Relaxed point defects in Se3BW (P-3m1)

Each is one defect in a periodic cell, named by the atoms that it adds and removes. Nearby atoms may have rearranged, and its site needn't be the most stable one. Unless it was free, the lattice is the bulk crystal's, which may come from another functional.

One W vacancy (B36Se108W35, charge -2), loosely relaxed in r2SCAN+rVV10:
179
Lattice="9.8507 0 0 4.9254 8.531 0 0 0 40.5122" pbc="T T T"
Se 1.637 0.944 1.822
Se 4.921 0.945 1.823
Se 8.204 0.943 1.823
Se 3.279 3.788 1.823
Se 6.562 3.787 1.822
Se 9.845 3.787 1.822
Se 4.92 6.632 1.823
Se 8.204 6.631 1.822
Se 11.486 6.631 1.823
B 4.922 2.841 2.739
B 8.205 2.841 2.738
B 11.489 2.841 2.738
B 6.563 5.685 2.738
B 9.846 5.684 2.738
B 13.13 5.685 2.739
B 8.205 8.528 2.738
B 11.489 8.528 2.739
B 14.773 8.528 2.739
B 0.005 0.005 4.418
B 3.289 0.005 4.417
B 6.572 0.005 4.418
B 1.647 2.849 4.417
B 4.931 2.849 4.418
B 8.214 2.848 4.417
B 3.289 5.693 4.418
B 6.573 5.693 4.417
B 9.855 5.692 4.417
Se 3.291 1.902 5.331
Se 6.574 1.902 5.332
Se 9.858 1.902 5.332
Se 4.932 4.746 5.332
Se 8.216 4.745 5.331
Se 11.498 4.746 5.332
Se 6.574 7.59 5.332
Se 9.857 7.588 5.332
Se 13.142 7.59 5.332
Se 1.64 0.946 8.731
Se 4.927 0.952 8.734
Se 8.212 0.95 8.731
Se 3.287 3.791 8.734
Se 6.569 3.792 8.736
Se 9.853 3.793 8.735
Se 4.93 6.636 8.731
Se 8.212 6.636 8.735
Se 11.496 6.637 8.734
W 3.277 1.89 10.399
W 6.565 1.89 10.4
W 9.846 1.893 10.4
W 4.92 4.737 10.4
W 8.207 4.737 10.401
W 11.491 4.735 10.399
W 6.564 7.578 10.401
W 9.848 7.582 10.399
W 13.136 7.582 10.397
Se 1.643 0.947 12.074
Se 4.922 0.952 12.075
Se 8.212 0.951 12.076
Se 3.286 3.786 12.074
Se 6.566 3.791 12.07
Se 9.854 3.79 12.071
Se 4.929 6.635 12.076
Se 8.211 6.637 12.071
Se 11.498 6.639 12.068
Se 8.188 4.719 15.222
Se 6.596 7.487 15.241
Se 6.509 1.901 15.278
Se 9.809 1.964 15.26
Se 4.897 4.682 15.275
Se 11.508 4.749 15.298
Se 9.844 7.607 15.297
Se 13.22 7.638 15.319
Se 3.057 1.781 15.533
W 8.209 1.08 16.926
W 6.558 3.786 16.946
W 9.807 3.903 16.949
W 8.265 6.532 16.942
W 5.035 6.567 16.92
W 11.525 6.669 16.943
W 4.911 0.964 16.98
W 3.279 3.797 16.984
Se 9.86 1.963 18.547
Se 6.618 7.556 18.535
Se 13.241 7.646 18.545
Se 6.556 1.907 18.628
Se 4.932 4.727 18.63
Se 11.498 4.769 18.61
Se 9.854 7.587 18.6
Se 3.286 1.913 18.713
Se 8.182 4.722 18.665
Se 1.64 0.948 21.847
Se 4.925 0.952 21.847
Se 8.215 0.954 21.843
Se 3.286 3.792 21.848
Se 9.855 3.792 21.849
Se 4.93 6.641 21.844
Se 6.568 3.793 21.853
Se 8.21 6.641 21.851
Se 11.497 6.641 21.854
W 3.282 1.895 23.516
W 6.563 1.89 23.518
W 9.846 1.897 23.52
W 4.919 4.74 23.518
W 8.21 4.739 23.52
W 11.492 4.734 23.522
W 6.564 7.578 23.52
W 9.846 7.587 23.522
W 13.137 7.585 23.519
Se 1.644 0.95 25.185
Se 4.926 0.955 25.187
Se 8.212 0.952 25.186
Se 3.289 3.792 25.188
Se 6.568 3.793 25.182
Se 9.854 3.795 25.187
Se 4.928 6.637 25.186
Se 8.212 6.637 25.186
Se 11.498 6.639 25.183
Se 3.286 1.895 28.458
Se 6.563 1.898 28.462
Se 9.846 1.893 28.458
Se 4.923 4.734 28.457
Se 8.211 4.74 28.462
Se 11.492 4.741 28.464
Se 6.562 7.582 28.462
Se 9.849 7.583 28.461
Se 13.137 7.583 28.46
W 4.925 0.949 30.135
W 1.646 0.956 30.134
W 8.211 0.95 30.134
W 3.29 3.788 30.135
W 6.57 3.799 30.136
W 9.856 3.786 30.134
W 4.927 6.628 30.134
W 8.213 6.64 30.135
W 11.498 6.645 30.135
Se 3.285 1.895 31.808
Se 6.564 1.897 31.804
Se 9.846 1.891 31.804
Se 4.923 4.736 31.808
Se 8.213 4.739 31.802
Se 11.491 4.74 31.799
Se 6.561 7.582 31.801
Se 9.848 7.583 31.803
Se 13.137 7.583 31.803
Se 1.635 0.941 35.192
Se 4.918 0.942 35.192
Se 8.202 0.94 35.191
Se 3.277 3.785 35.192
Se 6.559 3.785 35.191
Se 9.844 3.784 35.192
Se 4.918 6.629 35.192
Se 8.201 6.628 35.192
Se 11.484 6.629 35.193
B 4.92 2.839 36.105
B 8.203 2.838 36.105
B 11.487 2.838 36.106
B 6.561 5.682 36.106
B 9.844 5.682 36.105
B 13.129 5.683 36.106
B 8.203 8.526 36.105
B 11.487 8.526 36.106
B 14.771 8.526 36.106
B 0.003 0.003 37.785
B 3.287 0.003 37.784
B 6.57 0.003 37.784
B 1.645 2.846 37.784
B 4.929 2.847 37.784
B 8.213 2.845 37.784
B 3.287 5.69 37.784
B 6.57 5.691 37.784
B 9.853 5.689 37.784
Se 3.289 1.901 38.699
Se 6.572 1.9 38.698
Se 9.856 1.9 38.701
Se 4.93 4.744 38.699
Se 8.214 4.743 38.699
Se 11.497 4.744 38.699
Se 6.572 7.588 38.7
Se 9.856 7.586 38.699
Se 13.14 7.588 38.701

One W vacancy (B36Se108W35, charge -1, atomic moments summing to 0.7 μB), relaxed in r2SCAN+rVV10:
179
Lattice="9.8507 0 0 4.9254 8.531 0 0 0 40.5122" pbc="T T T"
Se 1.637 0.944 1.827
Se 4.921 0.945 1.826
Se 8.204 0.943 1.827
Se 3.28 3.787 1.827
Se 6.562 3.788 1.827
Se 9.846 3.788 1.826
Se 4.92 6.631 1.827
Se 8.204 6.631 1.826
Se 11.487 6.631 1.826
B 4.922 2.841 2.741
B 8.206 2.841 2.741
B 11.489 2.841 2.741
B 6.563 5.685 2.741
B 9.847 5.684 2.741
B 13.131 5.684 2.741
B 8.206 8.528 2.741
B 11.489 8.528 2.741
B 14.772 8.528 2.741
B 0.005 0.005 4.421
B 3.289 0.005 4.42
B 6.572 0.004 4.421
B 1.647 2.849 4.42
B 4.931 2.849 4.421
B 8.215 2.849 4.42
B 3.289 5.692 4.421
B 6.573 5.693 4.42
B 9.856 5.693 4.42
Se 3.291 1.902 5.334
Se 6.575 1.902 5.333
Se 9.858 1.902 5.334
Se 4.933 4.746 5.333
Se 8.216 4.746 5.333
Se 11.498 4.746 5.333
Se 6.574 7.59 5.334
Se 9.857 7.589 5.334
Se 13.141 7.589 5.334
Se 1.642 0.948 8.729
Se 4.927 0.952 8.731
Se 8.213 0.95 8.729
Se 3.288 3.792 8.731
Se 6.569 3.793 8.732
Se 9.855 3.793 8.732
Se 4.929 6.637 8.729
Se 8.213 6.637 8.732
Se 11.497 6.638 8.732
W 3.278 1.891 10.397
W 6.565 1.891 10.397
W 9.849 1.892 10.399
W 4.921 4.738 10.397
W 8.208 4.737 10.396
W 11.493 4.736 10.397
W 6.565 7.579 10.399
W 9.85 7.583 10.397
W 13.137 7.582 10.396
Se 1.644 0.947 12.073
Se 4.924 0.952 12.072
Se 8.212 0.95 12.073
Se 3.287 3.788 12.072
Se 6.568 3.792 12.065
Se 9.855 3.793 12.067
Se 4.929 6.636 12.074
Se 8.213 6.637 12.067
Se 11.5 6.639 12.067
Se 8.184 4.714 15.224
Se 6.524 1.903 15.277
Se 9.83 1.974 15.32
Se 4.907 4.686 15.273
Se 11.504 4.763 15.295
Se 6.607 7.483 15.277
Se 9.847 7.597 15.302
Se 13.23 7.643 15.334
Se 3.089 1.8 15.467
W 5.033 6.566 16.938
W 4.916 0.959 16.965
W 8.209 1.076 16.95
W 3.274 3.81 16.971
W 6.562 3.785 16.953
W 9.807 3.918 16.961
W 8.266 6.521 16.953
W 11.527 6.671 16.953
Se 3.195 1.87 18.579
Se 6.546 1.909 18.64
Se 9.839 1.977 18.592
Se 4.93 4.718 18.637
Se 11.501 4.775 18.62
Se 6.62 7.524 18.577
Se 9.852 7.589 18.605
Se 13.241 7.644 18.56
Se 8.183 4.718 18.683
Se 1.639 0.949 21.842
Se 4.927 0.951 21.847
Se 8.214 0.953 21.842
Se 3.286 3.794 21.847
Se 9.857 3.794 21.848
Se 4.93 6.641 21.842
Se 8.211 6.642 21.848
Se 11.498 6.643 21.85
Se 6.569 3.794 21.852
W 3.277 1.892 23.514
W 6.565 1.893 23.517
W 9.847 1.896 23.516
W 4.922 4.74 23.517
W 8.21 4.74 23.517
W 11.492 4.74 23.518
W 6.565 7.581 23.516
W 9.849 7.583 23.519
W 13.137 7.585 23.518
Se 1.643 0.951 25.182
Se 4.926 0.952 25.183
Se 8.212 0.953 25.183
Se 3.287 3.791 25.182
Se 6.569 3.794 25.182
Se 9.854 3.796 25.184
Se 4.93 6.637 25.184
Se 8.213 6.638 25.184
Se 11.499 6.64 25.183
Se 3.281 1.894 28.458
Se 6.565 1.895 28.458
Se 9.849 1.896 28.457
Se 4.924 4.738 28.457
Se 8.209 4.74 28.457
Se 11.49 4.74 28.458
Se 6.567 7.581 28.457
Se 9.85 7.581 28.457
Se 13.132 7.582 28.458
W 1.643 0.95 30.128
W 4.928 0.95 30.128
W 8.212 0.951 30.128
W 3.286 3.795 30.128
W 6.572 3.796 30.128
W 9.854 3.795 30.129
W 4.928 6.639 30.128
W 8.213 6.638 30.129
W 11.495 6.638 30.129
Se 3.28 1.894 31.795
Se 6.566 1.895 31.794
Se 9.849 1.894 31.796
Se 4.924 4.739 31.794
Se 8.208 4.739 31.796
Se 11.491 4.739 31.797
Se 6.566 7.582 31.796
Se 9.849 7.581 31.797
Se 13.133 7.582 31.797
Se 1.634 0.941 35.193
Se 4.918 0.942 35.194
Se 8.202 0.941 35.194
Se 3.277 3.786 35.194
Se 6.559 3.785 35.194
Se 9.843 3.784 35.193
Se 4.917 6.629 35.194
Se 8.201 6.628 35.193
Se 11.484 6.629 35.194
B 4.92 2.839 36.107
B 8.203 2.838 36.107
B 11.487 2.838 36.107
B 6.561 5.682 36.108
B 9.844 5.681 36.106
B 13.128 5.682 36.108
B 8.203 8.526 36.107
B 11.487 8.525 36.108
B 14.77 8.526 36.107
B 0.003 0.003 37.787
B 3.287 0.002 37.786
B 6.57 0.002 37.787
B 1.645 2.846 37.786
B 4.929 2.847 37.786
B 8.212 2.846 37.786
B 3.286 5.69 37.787
B 6.57 5.69 37.787
B 9.853 5.689 37.785
Se 3.289 1.9 38.699
Se 6.572 1.899 38.7
Se 9.856 1.899 38.701
Se 4.93 4.744 38.7
Se 8.214 4.743 38.7
Se 11.496 4.743 38.7
Se 6.572 7.588 38.701
Se 9.855 7.585 38.7
Se 13.139 7.587 38.701

One B vacancy (B35Se108W36, charge -1), loosely relaxed in r2SCAN+rVV10:
179
Lattice="9.8507 0 0 4.9254 8.531 0 0 0 40.5122" pbc="T T T"
Se 4.984 0.959 1.802
Se 3.321 3.841 1.806
Se 6.559 3.792 1.754
Se 9.858 3.802 1.803
Se 8.224 6.635 1.802
Se 11.51 6.646 1.85
Se 1.661 0.955 1.934
Se 8.284 0.915 2.001
Se 4.934 6.735 2.028
B 3.359 0.02 2.697
B 1.694 2.898 2.699
B 4.943 2.855 2.712
B 8.18 2.859 2.694
B 6.569 5.656 2.698
B 9.86 5.692 2.733
B 6.59 0.005 2.792
B 13.145 5.709 2.799
B 0.27 0.134 3.3
B 4.941 2.855 4.399
B 8.209 2.87 4.372
B 11.485 2.868 4.371
B 6.593 5.673 4.375
B 9.85 5.688 4.419
B 8.229 8.517 4.369
B 13.088 5.705 4.483
B 11.482 8.487 4.476
Se 9.857 1.755 4.967
Se 6.459 7.661 4.972
Se 3.287 1.9 5.281
Se 6.579 1.903 5.314
Se 8.216 4.742 5.314
Se 11.464 4.699 5.338
Se 4.937 4.751 5.314
Se 9.804 7.582 5.336
Se 13.041 7.531 5.421
Se 1.626 0.942 8.638
Se 4.914 0.944 8.643
Se 8.2 0.942 8.64
Se 3.272 3.787 8.643
Se 6.555 3.786 8.643
Se 9.836 3.781 8.638
Se 4.913 6.634 8.639
Se 8.191 6.632 8.639
Se 11.476 6.629 8.64
W 3.265 1.886 10.309
W 6.552 1.886 10.308
W 9.834 1.885 10.311
W 4.909 4.732 10.308
W 8.191 4.73 10.307
W 11.473 4.732 10.307
W 6.548 7.576 10.311
W 9.833 7.572 10.308
W 13.115 7.573 10.304
Se 1.63 0.945 11.978
Se 4.914 0.941 11.975
Se 8.196 0.942 11.975
Se 3.269 3.789 11.974
Se 6.556 3.787 11.975
Se 9.838 3.787 11.975
Se 4.912 6.63 11.976
Se 8.196 6.63 11.975
Se 11.482 6.631 11.975
Se 3.281 1.895 15.257
Se 6.563 1.894 15.257
Se 9.846 1.894 15.257
Se 4.921 4.738 15.256
Se 8.202 4.736 15.256
Se 11.49 4.736 15.258
Se 6.563 7.581 15.257
Se 9.846 7.584 15.258
Se 13.128 7.58 15.257
W 1.644 0.951 16.924
W 4.927 0.951 16.926
W 8.21 0.951 16.925
W 3.286 3.795 16.926
W 6.568 3.794 16.925
W 9.852 3.794 16.924
W 4.926 6.637 16.925
W 8.21 6.637 16.924
W 11.493 6.637 16.924
Se 3.281 1.895 18.592
Se 6.564 1.895 18.593
Se 9.847 1.893 18.592
Se 4.923 4.738 18.593
Se 8.207 4.738 18.591
Se 11.487 4.739 18.592
Se 6.563 7.581 18.591
Se 9.847 7.579 18.592
Se 13.13 7.581 18.591
Se 1.646 0.949 21.872
Se 4.929 0.95 21.872
Se 8.212 0.95 21.871
Se 3.288 3.793 21.872
Se 6.57 3.793 21.871
Se 9.854 3.794 21.871
Se 4.929 6.637 21.871
Se 8.213 6.636 21.871
Se 11.496 6.636 21.873
W 3.283 1.892 23.539
W 6.566 1.893 23.538
W 9.849 1.893 23.538
W 4.924 4.736 23.538
W 8.208 4.736 23.539
W 11.491 4.736 23.539
W 6.567 7.579 23.538
W 9.849 7.58 23.539
W 13.133 7.58 23.539
Se 1.646 0.949 25.205
Se 4.93 0.95 25.207
Se 8.213 0.95 25.206
Se 3.288 3.793 25.207
Se 6.57 3.792 25.207
Se 9.854 3.793 25.207
Se 4.93 6.636 25.206
Se 8.213 6.636 25.207
Se 11.496 6.636 25.208
Se 3.284 1.896 28.49
Se 6.567 1.896 28.49
Se 9.851 1.896 28.49
Se 4.925 4.74 28.49
Se 8.21 4.74 28.492
Se 11.492 4.739 28.492
Se 6.568 7.584 28.49
Se 9.851 7.581 28.49
Se 13.134 7.584 28.491
W 1.648 0.953 30.158
W 4.931 0.952 30.157
W 8.215 0.953 30.158
W 3.29 3.796 30.157
W 6.572 3.796 30.157
W 9.856 3.795 30.159
W 4.931 6.64 30.157
W 8.214 6.64 30.159
W 11.498 6.64 30.158
Se 3.285 1.896 31.826
Se 6.567 1.896 31.825
Se 9.852 1.895 31.828
Se 4.926 4.739 31.826
Se 8.208 4.739 31.826
Se 11.496 4.739 31.826
Se 6.567 7.583 31.827
Se 9.852 7.585 31.826
Se 13.135 7.584 31.826
Se 9.842 3.783 35.248
Se 4.916 6.628 35.25
Se 8.2 6.628 35.248
Se 11.484 6.627 35.246
Se 1.632 0.94 35.251
Se 4.917 0.941 35.253
Se 8.201 0.938 35.25
Se 3.276 3.783 35.252
Se 6.557 3.783 35.253
B 4.918 2.837 36.169
B 8.202 2.836 36.164
B 11.485 2.837 36.165
B 6.56 5.682 36.164
B 9.844 5.681 36.16
B 13.127 5.682 36.164
B 8.201 8.524 36.165
B 11.486 8.523 36.164
B 14.769 8.524 36.167
B 0.001 0.001 37.847
B 3.284 0 37.845
B 6.571 0 37.844
B 1.642 2.845 37.844
B 4.927 2.845 37.849
B 8.211 2.844 37.843
B 3.285 5.691 37.843
B 6.569 5.69 37.843
B 9.852 5.688 37.84
Se 3.284 1.897 38.758
Se 6.573 1.896 38.757
Se 9.854 1.898 38.76
Se 4.928 4.745 38.757
Se 8.212 4.742 38.752
Se 11.496 4.743 38.754
Se 6.57 7.585 38.76
Se 9.855 7.584 38.754
Se 13.138 7.585 38.762

One interstitial W atom (B36Se108W37, charge +2), loosely relaxed in r2SCAN+rVV10:
181
Lattice="9.8507 0 0 4.9254 8.531 0 0 0 40.5122" pbc="T T T"
Se 5.07 1.033 1.347
Se 3.421 3.891 1.348
Se 6.716 3.887 1.316
Se 9.985 3.889 1.346
Se 8.35 6.721 1.346
Se 1.777 1.038 1.354
Se 8.343 1.034 1.356
Se 5.058 6.724 1.357
Se 11.629 6.724 1.367
B 3.426 0.084 2.242
B 1.776 2.943 2.242
B 5.081 2.945 2.218
B 8.346 2.938 2.241
B 6.709 5.774 2.24
B 0.137 0.09 2.255
B 6.706 0.09 2.27
B 3.421 5.781 2.27
B 9.989 5.779 2.27
B 0.15 0.102 3.938
B 3.445 0.101 3.92
B 1.796 2.957 3.92
B 5.105 2.962 3.893
B 8.356 2.951 3.923
B 6.722 5.78 3.921
B 6.719 0.103 3.952
B 3.436 5.79 3.952
B 10.003 5.79 3.951
Se 3.472 2.022 4.756
Se 6.721 2.009 4.842
Se 10.001 2.007 4.816
Se 5.088 4.84 4.841
Se 8.359 4.84 4.849
Se 6.725 7.677 4.81
Se 11.648 4.839 4.862
Se 10 7.69 4.862
Se 13.291 7.689 4.865
Se 2.085 1.157 7.399
W 0.738 0.412 9.044
Se 8.037 0.825 8.988
Se 4.748 6.53 8.985
Se 4.75 0.846 9.07
Se 3.12 3.667 9.069
Se 6.43 3.698 9.09
Se 9.685 3.686 9.112
Se 8.049 6.516 9.115
Se 11.322 6.522 9.057
W 2.986 1.707 10.682
W 11.335 4.629 10.739
W 9.692 7.474 10.74
W 12.97 7.472 10.711
W 6.417 1.795 10.755
W 4.776 4.636 10.752
W 8.054 4.629 10.8
W 9.604 1.852 10.874
W 6.418 7.367 10.87
Se 4.705 0.873 12.362
Se 3.126 3.615 12.362
Se 6.385 3.674 12.433
Se 11.354 6.537 12.397
Se 1.442 0.818 12.464
Se 7.993 0.811 12.455
Se 9.732 3.77 12.502
Se 4.71 6.496 12.453
Se 8.143 6.518 12.499
Se 3.207 1.835 15.602
Se 6.489 1.835 15.605
Se 9.772 1.837 15.603
Se 4.848 4.679 15.603
Se 8.131 4.68 15.605
Se 11.417 4.68 15.604
Se 6.489 7.523 15.602
Se 9.775 7.524 15.602
Se 13.058 7.523 15.605
W 1.57 0.894 17.265
W 4.853 0.894 17.267
W 8.139 0.893 17.268
W 3.213 3.736 17.266
W 6.495 3.738 17.267
W 9.78 3.739 17.266
W 4.855 6.581 17.268
W 8.139 6.582 17.266
W 11.421 6.581 17.267
Se 3.206 1.836 18.931
Se 6.491 1.837 18.929
Se 9.775 1.838 18.93
Se 4.849 4.68 18.931
Se 8.134 4.682 18.93
Se 11.417 4.68 18.929
Se 6.492 7.525 18.93
Se 9.775 7.525 18.931
Se 13.059 7.524 18.931
Se 1.617 0.931 22.074
Se 4.9 0.933 22.074
Se 8.184 0.932 22.074
Se 3.259 3.774 22.074
Se 6.542 3.775 22.075
Se 9.826 3.776 22.074
Se 4.9 6.62 22.074
Se 8.184 6.619 22.074
Se 11.468 6.619 22.074
W 3.253 1.875 23.738
W 6.537 1.875 23.738
W 9.821 1.875 23.737
W 4.895 4.719 23.738
W 8.179 4.719 23.737
W 11.463 4.718 23.737
W 6.537 7.562 23.738
W 9.821 7.562 23.737
W 13.104 7.562 23.737
Se 1.618 0.932 25.401
Se 4.901 0.933 25.401
Se 8.185 0.932 25.4
Se 3.26 3.776 25.401
Se 6.543 3.777 25.4
Se 9.828 3.777 25.4
Se 4.9 6.621 25.4
Se 8.186 6.62 25.4
Se 11.469 6.62 25.399
Se 3.276 1.892 28.535
Se 6.559 1.892 28.535
Se 9.841 1.892 28.535
Se 4.917 4.736 28.535
Se 8.198 4.735 28.536
Se 11.483 4.734 28.535
Se 6.558 7.579 28.535
Se 9.84 7.579 28.535
Se 13.124 7.578 28.536
W 1.639 0.95 30.199
W 4.923 0.949 30.199
W 8.206 0.949 30.199
W 3.281 3.793 30.199
W 6.563 3.793 30.199
W 9.847 3.793 30.199
W 4.922 6.637 30.199
W 8.205 6.637 30.199
W 11.488 6.636 30.199
Se 3.276 1.892 31.858
Se 6.559 1.891 31.859
Se 9.842 1.892 31.858
Se 4.917 4.736 31.859
Se 8.2 4.736 31.859
Se 11.484 4.735 31.859
Se 6.558 7.58 31.858
Se 9.841 7.579 31.859
Se 13.125 7.579 31.858
Se 1.66 0.963 35.042
Se 4.944 0.965 35.042
Se 8.229 0.965 35.042
Se 3.303 3.806 35.043
Se 6.586 3.808 35.043
Se 9.87 3.807 35.042
Se 4.945 6.652 35.042
Se 8.227 6.652 35.042
Se 11.512 6.652 35.042
B 0.02 0.017 35.941
B 3.303 0.018 35.94
B 6.588 0.018 35.94
B 1.662 2.86 35.941
B 4.945 2.861 35.942
B 8.229 2.861 35.941
B 3.304 5.704 35.94
B 6.587 5.705 35.94
B 9.871 5.705 35.939
B 0.034 0.03 37.622
B 3.319 0.03 37.621
B 6.603 0.03 37.621
B 1.676 2.873 37.622
B 4.96 2.873 37.623
B 8.244 2.874 37.622
B 3.319 5.717 37.621
B 6.602 5.717 37.621
B 9.887 5.717 37.62
Se 3.319 1.926 38.521
Se 6.604 1.927 38.519
Se 9.888 1.926 38.521
Se 4.962 4.771 38.52
Se 8.246 4.771 38.518
Se 11.529 4.771 38.52
Se 6.604 7.614 38.52
Se 9.888 7.615 38.519
Se 13.17 7.614 38.521

One interstitial W atom (B36Se108W37, charge +4), loosely relaxed in r2SCAN+rVV10:
181
Lattice="9.8507 0 0 4.9254 8.531 0 0 0 40.5122" pbc="T T T"
W 4.908 2.834 0.032
Se 1.626 0.94 1.728
Se 8.2 0.939 1.728
Se 9.835 3.784 1.745
Se 4.912 6.636 1.729
Se 8.193 6.627 1.744
Se 11.476 6.627 1.74
Se 4.914 0.949 1.772
Se 3.279 3.784 1.77
Se 6.545 3.781 1.769
B 4.922 2.846 2.704
B 8.226 2.81 2.655
B 11.451 2.812 2.655
B 6.543 5.722 2.655
B 9.837 5.681 2.674
B 13.14 5.719 2.655
B 8.158 8.515 2.655
B 11.52 8.523 2.655
B 14.766 8.528 2.655
B 3.285 0.007 4.339
B 6.56 0.005 4.337
B 9.848 0.005 4.337
B 1.645 2.849 4.339
B 8.202 2.849 4.339
B 6.563 5.687 4.339
B 9.848 5.691 4.349
B 13.131 5.686 4.338
B 4.92 2.846 4.39
Se 9.852 1.904 5.246
Se 6.57 7.589 5.245
Se 13.129 7.586 5.242
Se 3.278 1.898 5.266
Se 6.571 1.897 5.263
Se 8.205 4.743 5.252
Se 11.495 4.743 5.253
Se 4.924 4.751 5.264
Se 9.85 7.592 5.253
Se 1.66 0.973 8.672
Se 4.942 0.974 8.673
Se 8.226 0.972 8.67
Se 3.301 3.817 8.673
Se 6.587 3.817 8.673
Se 9.868 3.817 8.671
Se 4.943 6.66 8.668
Se 8.226 6.662 8.672
Se 11.507 6.661 8.671
W 3.295 1.916 10.341
W 6.58 1.915 10.339
W 9.863 1.917 10.338
W 4.938 4.76 10.338
W 8.222 4.761 10.339
W 11.504 4.761 10.339
W 6.578 7.603 10.339
W 9.861 7.605 10.341
W 13.146 7.603 10.338
Se 1.659 0.973 12.002
Se 4.945 0.976 12.004
Se 8.229 0.973 12.002
Se 3.303 3.818 12.002
Se 6.586 3.817 12
Se 9.87 3.818 12.001
Se 4.943 6.66 12.001
Se 8.227 6.661 12.004
Se 11.512 6.661 12.001
Se 3.284 1.902 15.283
Se 6.569 1.903 15.283
Se 9.85 1.902 15.282
Se 4.926 4.747 15.281
Se 8.21 4.746 15.282
Se 11.494 4.746 15.281
Se 6.568 7.591 15.281
Se 9.852 7.589 15.282
Se 13.136 7.59 15.282
W 1.649 0.961 16.944
W 4.933 0.959 16.943
W 8.217 0.96 16.944
W 3.293 3.805 16.942
W 6.574 3.804 16.943
W 9.859 3.803 16.942
W 4.934 6.649 16.943
W 8.216 6.647 16.942
W 11.502 6.647 16.942
Se 3.285 1.903 18.604
Se 6.568 1.902 18.606
Se 9.851 1.902 18.606
Se 4.927 4.747 18.604
Se 8.211 4.745 18.603
Se 11.493 4.745 18.603
Se 6.569 7.59 18.605
Se 9.852 7.587 18.603
Se 13.135 7.589 18.606
Se 1.641 0.942 21.863
Se 4.925 0.945 21.864
Se 8.209 0.942 21.863
Se 3.284 3.786 21.864
Se 6.567 3.787 21.864
Se 9.851 3.787 21.865
Se 4.924 6.63 21.862
Se 8.209 6.63 21.865
Se 11.492 6.629 21.865
W 3.275 1.884 23.526
W 6.56 1.885 23.525
W 9.843 1.884 23.526
W 4.918 4.729 23.525
W 8.201 4.728 23.526
W 11.486 4.727 23.526
W 6.558 7.572 23.525
W 9.843 7.574 23.525
W 13.127 7.573 23.525
Se 1.641 0.941 25.189
Se 4.925 0.943 25.188
Se 8.208 0.942 25.189
Se 3.285 3.785 25.189
Se 6.564 3.785 25.189
Se 9.85 3.785 25.187
Se 4.924 6.63 25.188
Se 8.208 6.629 25.186
Se 11.492 6.629 25.186
Se 3.256 1.869 28.48
Se 6.539 1.867 28.484
Se 9.82 1.867 28.484
Se 4.898 4.713 28.485
Se 8.182 4.711 28.482
Se 11.464 4.712 28.484
Se 6.538 7.554 28.483
Se 9.822 7.553 28.482
Se 13.105 7.554 28.481
W 1.62 0.925 30.15
W 4.901 0.924 30.15
W 8.186 0.923 30.152
W 3.262 3.769 30.151
W 6.546 3.769 30.152
W 9.829 3.768 30.153
W 4.902 6.614 30.152
W 8.185 6.611 30.152
W 11.469 6.613 30.151
Se 3.255 1.867 31.819
Se 6.537 1.867 31.819
Se 9.822 1.866 31.82
Se 4.897 4.712 31.819
Se 8.181 4.712 31.823
Se 11.465 4.711 31.821
Se 6.538 7.557 31.82
Se 9.82 7.557 31.82
Se 13.104 7.555 31.822
Se 1.609 0.923 35.318
Se 4.89 0.915 35.306
Se 8.17 0.923 35.317
Se 3.242 3.77 35.305
Se 6.536 3.768 35.303
Se 9.814 3.762 35.326
Se 4.889 6.607 35.317
Se 8.17 6.61 35.328
Se 11.461 6.611 35.327
B 4.893 2.821 36.179
B 8.17 2.818 36.231
B 11.464 2.817 36.233
B 6.529 5.659 36.232
B 9.816 5.662 36.236
B 13.105 5.661 36.232
B 8.175 8.511 36.234
B 11.459 8.511 36.232
B 14.742 8.506 36.221
B 4.891 2.819 37.867
B 8.213 2.855 37.916
B 11.439 2.858 37.917
B 6.581 5.681 37.916
B 9.825 5.67 37.918
B 13.069 5.674 37.915
B 8.197 8.475 37.918
B 11.45 8.478 37.915
B 14.753 8.516 37.896
Se 3.269 1.885 38.807
Se 6.534 1.882 38.8
Se 9.829 1.882 38.825
Se 4.899 4.716 38.799
Se 8.188 4.726 38.846
Se 11.464 4.728 38.845
Se 6.545 7.569 38.827
Se 9.828 7.56 38.844
Se 13.114 7.57 38.829
